Relaxed structures: P63/mmc RhTe(10-10) on Fd-3m Si(110)

1 cell of RhTe(10-10) on 1 of Si(110), with [1-210] along [1-10]; the film is strained by −4.1% and −4.6% in the plane and +5.2% along its normal. The learned potential PET-MAD placed the film on the substrate, for up to three pairs of terminations. DFT then relaxed up to 6 Å on each side of the interface, with the rest of the substrate held and the rest of the film rigid, and the same atoms of each slab alone.

The interface (2 H, 8 Rh, 24 Si and 8 Te atoms), relaxed in r2SCAN+rVV10:
42
Lattice="3.8403 0 0 0 5.431 0 0 0 51.2" pbc="T T F"
H 0.008 2.223 6.762
H 1.932 4.58 6.762
Si 1.927 0.02 7.977
Si 0.008 1.355 7.978
Si 0.006 2.723 9.878
Si 1.927 4.077 9.876
Si 1.922 0.004 11.792
Si 0.004 1.359 11.79
Si 0 2.716 13.705
Si 1.92 4.073 13.705
Si 1.92 0 15.625
Si 0 1.358 15.625
Si 0 2.716 17.545
Si 1.92 4.073 17.545
Si 1.92 0 19.465
Si 0 1.358 19.465
Si 0 2.716 21.386
Si 1.92 4.073 21.386
Si 1.92 0 23.306
Si 0 1.358 23.306
Si 3.839 2.734 25.196
Si 1.919 4.096 25.272
Si 3.837 1.351 27.075
Si 1.917 5.425 27.255
Si 3.836 2.862 28.84
Si 1.916 4.139 29.304
Te 3.835 1.299 30.861
Rh 1.915 5.125 31.439
Rh 1.914 2.461 32.319
Te 3.834 4.012 33.114
Te 1.913 1.238 34.576
Rh 3.833 5.136 35.494
Rh 3.833 2.45 36.021
Te 1.913 3.856 37.086
Te 3.833 1.141 38.185
Rh 1.914 2.497 39.465
Rh 1.911 5.216 39.466
Te 3.832 3.857 40.709
Te 1.914 1.139 41.867
Rh 3.836 2.526 42.987
Rh 3.838 5.183 42.987
Te 1.917 3.854 44.356

The slab of Fd-3m Si(110) alone (2 H and 24 Si atoms), relaxed in r2SCAN+rVV10:
26
Lattice="3.8403 0 0 0 5.431 0 0 0 35.84" pbc="T T F"
H 0.008 2.223 6.667
H 1.932 4.58 6.667
Si 1.927 0.02 7.883
Si 0.008 1.355 7.884
Si 0.006 2.723 9.783
Si 1.927 4.077 9.782
Si 1.922 0.004 11.697
Si 0.004 1.359 11.696
Si 0 2.716 13.61
Si 1.92 4.073 13.61
Si 1.92 0 15.53
Si 0 1.358 15.53
Si 0 2.716 17.451
Si 1.92 4.073 17.451
Si 1.92 0 19.371
Si 0 1.358 19.371
Si 0 2.716 21.291
Si 1.92 4.073 21.291
Si 1.92 0 23.211
Si 0 1.358 23.211
Si 1.919 4.062 25.129
Si 3.84 2.698 25.152
Si 1.919 0.037 27.048
Si 3.839 1.381 27.108
Si 1.918 3.675 28.492
Si 3.838 2.544 29.186

The strained slab of P63/mmc RhTe(10-10) alone (8 Rh and 8 Te atoms), relaxed in r2SCAN+rVV10:
16
Lattice="3.8403 0 0 0 5.431 0 0 0 26.88" pbc="T T F"
Te 3.828 1.197 6.831
Rh 1.908 2.549 8.115
Rh 1.907 5.275 8.115
Te 3.828 3.912 9.229
Te 1.908 1.197 10.382
Rh 3.828 2.554 11.604
Rh 3.828 5.27 11.603
Te 1.908 3.912 12.887
Te 3.828 1.197 13.986
Rh 1.909 2.552 15.266
Rh 1.906 5.272 15.267
Te 3.827 3.912 16.509
Te 1.909 1.195 17.668
Rh 3.831 2.582 18.788
Rh 3.833 5.238 18.788
Te 1.912 3.91 20.157
